Relaxed crystal structures

Cs2SiSe2S (C2/m), relaxed in r2SCAN+rVV10:
{"group": "C2/m", "cell": {"a": 14.061, "b": 7.294, "c": 10.165, "beta": 125.83}, "sites": [["Cs", "4i", 0.0785, 0, 0.35], ["Cs", "4i", 0.2911, 0, 0.1831], ["Si", "4i", 0.3915, 0, 0.8285], ["Se", "4i", 0.214, 0, 0.7749], ["Se", "4i", 0.3958, 0, 0.614], ["S", "4g", 0, 0.2781, 0]]}
